Relaxed structures: I4/mmm Sm2O2Te(101) on Fd-3m Si(110)

4 cells of Sm2O2Te(101) on 5 of Si(110), with [11-1] along [1-1-2]; the film is strained by +2.5% and −4.1% in the plane and +0.7% along its normal. The learned potential PET-MAD placed the film on the substrate, for up to three pairs of terminations. DFT then relaxed up to 6 Å on each side of the interface, with the rest of the substrate held and the rest of the film rigid, and the same atoms of each slab alone.

The interface (10 H, 40 O, 120 Si, 40 Sm and 20 Te atoms), relaxed in r2SCAN+rVV10:
230
Lattice="3.8403 5.431 0 -11.5209 10.862 0 0 0 56" pbc="T T F"
H 0.008 2.223 6.928
H -1.909 4.58 6.928
H 1.932 4.58 6.928
H -7.673 7.654 6.928
H -3.832 7.654 6.928
H 0.008 7.654 6.928
H -9.589 10.011 6.928
H -5.749 10.011 6.928
H -1.909 10.011 6.928
H -7.673 13.085 6.928
Si 0.008 1.355 8.145
Si -5.753 5.451 8.144
Si -1.913 5.451 8.144
Si 1.928 5.451 8.144
Si -3.832 6.786 8.145
Si 0.008 6.786 8.145
Si -9.593 10.882 8.144
Si -5.753 10.882 8.144
Si -7.672 12.217 8.145
Si -3.832 12.217 8.145
Si 0.006 2.723 10.044
Si -1.914 4.077 10.043
Si 1.927 4.077 10.043
Si -7.675 8.154 10.044
Si -3.835 8.154 10.044
Si 0.006 8.154 10.044
Si -9.594 9.508 10.043
Si -5.754 9.508 10.043
Si -1.914 9.508 10.043
Si -7.675 13.585 10.044
Si 0.004 1.359 11.957
Si -5.758 5.435 11.958
Si -1.918 5.435 11.958
Si 1.922 5.435 11.958
Si -3.836 6.79 11.957
Si 0.004 6.79 11.957
Si -9.598 10.866 11.958
Si -5.758 10.866 11.958
Si -7.677 12.221 11.957
Si -3.836 12.221 11.957
Si 0 2.715 13.872
Si -1.92 4.073 13.872
Si 1.92 4.073 13.872
Si -7.681 8.146 13.872
Si -3.84 8.146 13.872
Si 0 8.146 13.872
Si -9.601 9.504 13.872
Si -5.76 9.504 13.872
Si -1.92 9.504 13.872
Si -7.681 13.577 13.872
Si 0 1.358 15.792
Si -5.76 5.431 15.792
Si -1.92 5.431 15.792
Si 1.92 5.431 15.792
Si -3.84 6.789 15.792
Si 0 6.789 15.792
Si -9.601 10.862 15.792
Si -5.76 10.862 15.792
Si -7.681 12.22 15.792
Si -3.84 12.22 15.792
Si 0 2.715 17.712
Si -1.92 4.073 17.712
Si 1.92 4.073 17.712
Si -7.681 8.146 17.712
Si -3.84 8.146 17.712
Si 0 8.146 17.712
Si -9.601 9.504 17.712
Si -5.76 9.504 17.712
Si -1.92 9.504 17.712
Si -7.681 13.577 17.712
Si 0 1.358 19.632
Si -5.76 5.431 19.632
Si -1.92 5.431 19.632
Si 1.92 5.431 19.632
Si -3.84 6.789 19.632
Si 0 6.789 19.632
Si -9.601 10.862 19.632
Si -5.76 10.862 19.632
Si -7.681 12.22 19.632
Si -3.84 12.22 19.632
Si 0 2.715 21.552
Si -1.92 4.073 21.552
Si 1.92 4.073 21.552
Si -7.681 8.146 21.552
Si -3.84 8.146 21.552
Si 0 8.146 21.552
Si -9.601 9.504 21.552
Si -5.76 9.504 21.552
Si -1.92 9.504 21.552
Si -7.681 13.577 21.552
Si 0 1.358 23.472
Si -5.76 5.431 23.472
Si -1.92 5.431 23.472
Si 1.92 5.431 23.472
Si -3.84 6.789 23.472
Si 0 6.789 23.472
Si -9.601 10.862 23.472
Si -5.76 10.862 23.472
Si -7.681 12.22 23.472
Si -3.84 12.22 23.472
Si -0.01 2.697 25.413
Si -1.919 4.054 25.383
Si 1.904 4.081 25.426
Si 0.014 8.108 25.417
Si -7.69 8.18 25.381
Si -3.839 8.152 25.39
Si -5.766 9.538 25.429
Si -1.91 9.488 25.407
Si -9.609 9.551 25.402
Si -7.684 13.621 25.354
Si -1.877 5.398 27.338
Si -5.757 5.526 27.294
Si 0.042 6.736 27.345
Si -3.79 6.767 27.279
Si -9.649 10.944 27.302
Si -3.894 12.214 27.297
Si -7.732 12.303 27.295
Si -0.072 1.426 27.397
Si 1.958 5.337 27.438
Si -5.843 10.901 27.364
Si -7.641 8.64 28.65
Si -1.911 9.202 28.756
Si -1.83 3.617 28.854
Si -7.663 13.969 28.935
Si -3.929 8.216 29.068
Si -0.006 8.018 29.333
Si -9.56 9.77 29.349
Si -5.729 9.687 29.368
Si 1.773 4.018 29.533
Si 0.014 2.408 29.597
O 1.777 4.927 30.909
Sm -0.026 6.34 31.925
Sm -7.461 15.911 31.896
Sm -7.578 9.099 32.024
O -2.17 6.071 32.141
Sm -3.802 7.676 32.061
O -6.031 7.48 32.192
O -6.001 14.285 32.216
Te -1.17 9.168 33.136
Te -8.888 12.024 33.101
Te -1.187 2.368 33.179
Te -5.024 10.574 33.243
O -0.048 5.592 34.035
O -7.973 15.248 33.996
O -7.849 8.429 34.133
O -4.002 6.985 34.159
Sm -2.401 5.345 34.288
Sm -6.284 6.748 34.32
Sm -6.277 13.551 34.282
Sm 1.397 3.907 34.56
Sm 0.368 7.194 35.688
Sm -3.464 8.547 35.715
Sm -7.301 9.929 35.72
Sm -11.167 11.267 35.688
O 1.931 5.502 36.037
O -1.873 6.838 35.985
O -5.743 8.241 36.017
O -9.615 9.614 35.983
Te -0.853 3.406 36.97
Te -4.693 4.764 36.97
Te -4.693 11.553 36.97
Te -8.533 12.911 36.97
O 0.186 6.739 37.931
O -3.655 8.097 37.931
O -7.495 9.455 37.931
O -11.335 10.813 37.931
Sm 1.813 5.049 38.253
Sm -2.027 6.407 38.253
Sm -5.868 7.764 38.253
Sm -5.868 14.553 38.253
Sm 0.654 1.513 39.524
Sm 0.654 8.301 39.524
Sm -3.187 9.659 39.524
Sm -7.027 11.017 39.524
O 2.282 6.61 39.846
O -1.558 7.968 39.846
O -5.399 9.326 39.846
O -9.239 10.684 39.846
Te -0.506 4.509 40.804
Te -4.347 5.867 40.804
Te -4.347 12.655 40.804
Te -8.187 14.013 40.804
O 0.532 1.053 41.765
O 0.532 7.842 41.765
O -3.308 9.2 41.765
O -7.149 10.557 41.765
Sm 2.159 6.151 42.087
Sm -1.681 7.509 42.087
Sm -5.521 8.867 42.087
Sm -9.361 10.225 42.087
Sm 1 2.615 43.358
Sm -2.84 3.973 43.358
Sm -2.84 10.761 43.358
Sm -6.68 12.119 43.358
O -1.212 2.282 43.68
O -1.212 9.07 43.68
O -5.052 10.428 43.68
O -8.892 11.786 43.68
Te -0.16 5.611 44.638
Te -4 6.969 44.638
Te -7.84 8.327 44.638
Te -7.84 15.115 44.638
O 0.873 2.134 45.53
O -2.967 3.492 45.53
O -2.967 10.28 45.53
O -6.808 11.638 45.53
Sm -1.395 1.833 45.779
Sm -1.395 8.622 45.779
Sm -5.235 9.98 45.779
Sm -9.075 11.337 45.779
Sm 1.39 3.596 47.161
Sm -2.45 4.954 47.161
Sm -6.29 6.311 47.161
Sm -6.29 13.1 47.161
O -0.857 3.341 47.324
O -4.698 4.699 47.324
O -4.698 11.488 47.324
O -8.538 12.846 47.324
Te 0.135 6.581 48.389
Te -3.705 7.939 48.389
Te -7.546 9.297 48.389
Te -7.546 16.086 48.389
Sm -1.084 2.697 49.291
O 1.13 2.85 49.26
O -2.71 4.208 49.26
Sm -1.084 9.485 49.291
Sm -4.924 10.843 49.291
O -2.71 10.997 49.26
Sm -8.764 12.201 49.291
O -6.55 12.355 49.26

The strained slab of I4/mmm Sm2O2Te(101) alone (40 O, 40 Sm and 20 Te atoms), relaxed in r2SCAN+rVV10:
100
Lattice="3.8403 5.431 0 -11.5209 10.862 0 0 0 30.24" pbc="T T F"
Sm 0.035 6.433 6.412
Sm -3.806 7.79 6.412
Sm -7.646 9.148 6.412
Sm -7.646 15.937 6.412
O 1.639 4.86 6.455
O -2.201 6.218 6.455
O -6.042 7.575 6.455
O -6.042 14.364 6.456
Te -1.204 2.528 7.428
Te -1.204 9.316 7.428
Te -5.044 10.674 7.428
Te -8.885 12.031 7.428
O -0.187 5.785 8.446
O -4.028 7.143 8.446
O -7.868 8.501 8.446
O -7.868 15.289 8.446
Sm 1.386 4.11 8.631
Sm -2.454 5.468 8.631
Sm -6.294 6.826 8.631
Sm -6.295 13.614 8.631
Sm 0.356 0.534 10.051
Sm 0.356 7.323 10.051
Sm -3.484 8.681 10.051
Sm -7.324 10.039 10.051
O 1.916 5.621 10.32
O -1.924 6.979 10.32
O -5.764 8.336 10.32
O -9.605 9.694 10.32
Te -0.872 3.504 11.286
Te -4.712 4.862 11.286
Te -4.712 11.651 11.286
Te -8.552 13.009 11.286
O 0.167 6.838 12.247
O -3.674 8.195 12.247
O -7.514 9.553 12.247
O -11.354 10.911 12.247
Sm 1.794 5.147 12.569
Sm -2.046 6.505 12.569
Sm -5.886 7.862 12.569
Sm -9.727 9.22 12.569
Sm 0.635 1.611 13.839
Sm 0.635 8.399 13.839
Sm -3.205 9.757 13.839
Sm -7.046 11.115 13.839
O 2.263 6.708 14.161
O -1.577 8.066 14.161
O -5.417 9.424 14.161
O -9.258 10.782 14.161
Te -0.525 4.607 15.12
Te -4.365 5.965 15.12
Te -4.365 12.753 15.12
Te -8.206 14.111 15.12
O 0.513 1.151 16.081
O 0.513 7.94 16.081
O -3.327 9.298 16.081
O -7.167 10.655 16.081
Sm 2.141 6.249 16.403
Sm -1.7 7.607 16.403
Sm -5.54 8.965 16.403
Sm -9.38 10.322 16.403
Sm 0.981 2.713 17.674
Sm -2.859 4.071 17.674
Sm -2.859 10.86 17.674
Sm -6.699 12.217 17.674
O -1.231 2.38 17.995
O -1.231 9.168 17.995
O -5.071 10.526 17.995
O -8.911 11.884 17.995
Te -0.179 5.709 18.954
Te -4.019 7.067 18.954
Te -7.859 8.425 18.954
Te -7.859 15.213 18.954
O 0.854 2.232 19.845
O -2.986 3.59 19.845
O -2.986 10.378 19.845
O -6.826 11.736 19.845
Sm -1.413 1.931 20.095
Sm -1.413 8.72 20.095
Sm -5.254 10.078 20.095
Sm -9.094 11.435 20.095
Sm 1.371 3.694 21.477
Sm -2.469 5.052 21.477
Sm -6.309 6.409 21.477
Sm -6.309 13.198 21.477
O -0.876 3.439 21.639
O -4.717 4.797 21.639
O -4.717 11.586 21.639
O -8.557 12.944 21.639
Te 0.116 6.679 22.705
Te -3.724 8.037 22.705
Te -7.565 9.395 22.705
Te -11.405 10.753 22.705
Sm -1.103 2.795 23.607
O 1.112 2.948 23.575
O -2.729 4.306 23.575
Sm -1.103 9.583 23.607
Sm -4.943 10.941 23.607
O -2.729 11.095 23.575
Sm -8.783 12.299 23.607
O -6.569 12.453 23.575
